Relaxed structures: Pm-3m TiRe(110) on P42/nmc ZrO2(100)

4 cells of TiRe(110) on 3 of ZrO2(100), with [001] along [011]; the film is strained by +2.9% and +0.6% in the plane and −1.6% along its normal. The learned potential PET-MAD placed the film on the substrate, for up to three pairs of terminations. DFT then relaxed up to 6 Å on each side of the interface, with the rest of the substrate held and the rest of the film rigid, and the same atoms of each slab alone.

The interface (66 O, 24 Re, 24 Ti and 33 Zr atoms), relaxed in r2SCAN+rVV10:
147
Lattice="3.5958 5.2012 0 -7.1917 5.2012 0 0 0 44.8" pbc="T T F"
O -5.395 6.178 6.896
O -1.799 6.178 6.896
O 1.797 6.178 6.896
O -1.799 3.429 6.952
O 1.797 3.429 6.952
O -1.799 8.63 6.952
Zr 0 2.107 7.236
Zr -3.596 7.309 7.236
Zr 0 7.309 7.236
Zr -5.393 4.759 8.501
Zr -1.797 4.759 8.501
Zr 1.799 4.759 8.501
O 0.001 0.749 8.755
O -3.597 3.389 8.789
O -0.001 3.389 8.789
O -3.594 5.95 8.755
O 0.001 5.95 8.755
O -3.597 8.59 8.789
O -5.396 4.185 10.565
O -1.8 4.185 10.565
O 1.796 4.185 10.565
O -1.797 1.598 10.72
Zr 0.003 2.546 10.723
O -5.393 6.799 10.72
O -1.797 6.799 10.72
Zr -3.593 7.747 10.723
Zr 0.003 7.747 10.723
O 0 1.041 12.407
O -3.596 3.642 12.407
O 0 3.642 12.407
Zr -5.394 5.201 12.407
Zr -1.798 5.201 12.407
Zr 1.798 5.201 12.407
O -3.596 6.242 12.407
O 0 6.242 12.407
O -3.596 8.843 12.407
O -1.798 1.56 14.205
Zr -3.596 2.601 14.205
Zr 0 2.601 14.205
O -5.394 4.16 14.205
O -1.798 4.16 14.205
O 1.798 4.16 14.205
O -5.394 6.761 14.205
O -1.798 6.761 14.205
Zr -3.596 7.802 14.205
O 0 1.041 16.003
O -3.596 3.642 16.003
O 0 3.642 16.003
Zr -5.394 5.201 16.003
Zr -1.798 5.201 16.003
Zr 1.798 5.201 16.003
O -3.596 6.242 16.003
O 0 6.242 16.003
O -3.596 8.843 16.003
O -1.798 1.56 17.801
Zr -3.596 2.601 17.801
Zr 0 2.601 17.801
O -5.394 4.16 17.801
O -1.798 4.16 17.801
O 1.798 4.16 17.801
O -5.394 6.761 17.801
O -1.798 6.761 17.801
Zr -3.596 7.802 17.801
O 0 1.041 19.599
O -3.596 3.642 19.599
O 0 3.642 19.599
Zr -5.394 5.201 19.599
Zr -1.798 5.201 19.599
Zr 1.798 5.201 19.599
O -3.596 6.242 19.599
O 0 6.242 19.599
O -3.596 8.843 19.599
Zr 0.007 2.539 21.337
Zr -0.025 7.771 21.337
O -1.838 1.568 21.409
O -5.463 4.166 21.41
O -1.77 4.154 21.382
O 1.859 4.184 21.402
O -1.806 6.745 21.4
O -5.358 6.776 21.373
Zr -3.604 7.837 21.391
O 0.01 1.003 23.101
O -3.595 3.645 23.077
O 0.053 3.67 23.097
Zr -1.841 5.051 23.212
Zr -5.342 5.056 23.33
O -3.536 6.219 23.284
O -3.654 8.886 23.281
Zr 1.774 5.067 23.373
O -0.089 6.186 23.37
Zr -0.018 2.42 24.71
Zr 0.065 7.674 24.903
O -1.681 1.264 25.03
O -5.168 3.863 25.015
O -1.858 3.855 24.958
O -5.457 6.496 24.986
Zr -3.706 7.714 24.976
O 1.609 3.894 25.19
O -1.971 6.604 25.605
Re -2.132 3.795 27.134
Ti -5.094 3.932 27.071
Ti -1.417 1.289 27.16
Re -5.778 6.441 27.159
Ti 0.566 3.809 27.279
Re -0.508 6.328 27.277
Ti -3.078 6.294 27.36
Re -4.019 9.002 27.361
Ti -3.14 2.52 29.327
Re -0.433 2.503 29.322
Re 1.357 5.126 29.337
Re -2.228 7.712 29.331
Ti -6.734 5.13 29.373
Re -4.034 5.068 29.356
Ti -1.311 5.068 29.388
Ti -4.926 7.669 29.4
Ti -1.341 1.204 31.502
Ti -4.929 3.801 31.5
Re -2.236 3.788 31.521
Ti 0.466 3.789 31.512
Re -5.828 6.391 31.527
Ti -3.122 6.389 31.516
Re -0.434 6.404 31.504
Re -4.034 8.996 31.514
Re -0.437 2.489 33.646
Re -4.033 5.09 33.646
Re 1.361 5.09 33.646
Re -2.235 7.69 33.646
Ti -3.136 2.489 33.658
Ti -6.732 5.089 33.658
Ti -1.338 5.089 33.658
Ti -4.934 7.69 33.658
Ti -1.339 1.192 35.781
Ti -4.935 3.792 35.781
Re -2.237 3.791 35.837
Ti 0.459 3.792 35.781
Re -5.833 6.392 35.837
Ti -3.137 6.393 35.781
Re -0.439 6.392 35.837
Re -4.035 8.992 35.837
Ti -3.137 2.494 37.928
Re -0.44 2.49 37.854
Ti -6.733 5.094 37.928
Re -4.036 5.091 37.854
Ti -1.339 5.094 37.928
Re 1.358 5.091 37.854
Ti -4.935 7.695 37.928
Re -2.238 7.692 37.854

The strained slab of Pm-3m TiRe(110) alone (24 Re and 24 Ti atoms), relaxed in r2SCAN+rVV10:
48
Lattice="3.5958 5.2012 0 -7.1917 5.2012 0 0 0 24" pbc="T T F"
Ti -1.4 1.171 6.69
Ti -5.011 3.788 6.689
Re -2.305 3.788 6.67
Ti 0.382 3.788 6.69
Re -5.903 6.376 6.671
Ti -3.196 6.371 6.69
Re -0.511 6.372 6.67
Re -4.105 8.985 6.671
Ti -3.206 2.478 8.784
Re -0.51 2.479 8.764
Ti -6.802 5.079 8.789
Re -4.105 5.079 8.764
Ti -1.408 5.079 8.79
Re 1.289 5.079 8.764
Ti -5.004 7.679 8.784
Re -2.307 7.68 8.764
Ti -1.408 1.178 10.934
Ti -5.005 3.779 10.934
Re -2.309 3.777 10.935
Ti 0.389 3.779 10.934
Re -5.903 6.381 10.935
Ti -3.206 6.379 10.934
Re -0.509 6.381 10.935
Re -4.107 8.979 10.935
Ti -3.208 2.478 13.081
Re -0.509 2.479 13.069
Ti -6.804 5.079 13.081
Re -4.105 5.079 13.069
Ti -1.41 5.079 13.081
Re 1.289 5.079 13.069
Ti -5.006 7.679 13.081
Re -2.307 7.68 13.069
Ti -1.411 1.181 15.204
Ti -5.007 3.782 15.204
Ti 0.387 3.782 15.204
Ti -3.209 6.383 15.204
Re -2.309 3.781 15.26
Re -5.905 6.381 15.26
Re -0.511 6.381 15.26
Re -4.107 8.982 15.26
Re -0.513 2.48 17.277
Re -4.109 5.081 17.277
Re 1.285 5.081 17.277
Re -2.311 7.681 17.277
Ti -3.209 2.483 17.351
Ti -6.805 5.084 17.351
Ti -1.411 5.084 17.351
Ti -5.007 7.684 17.351
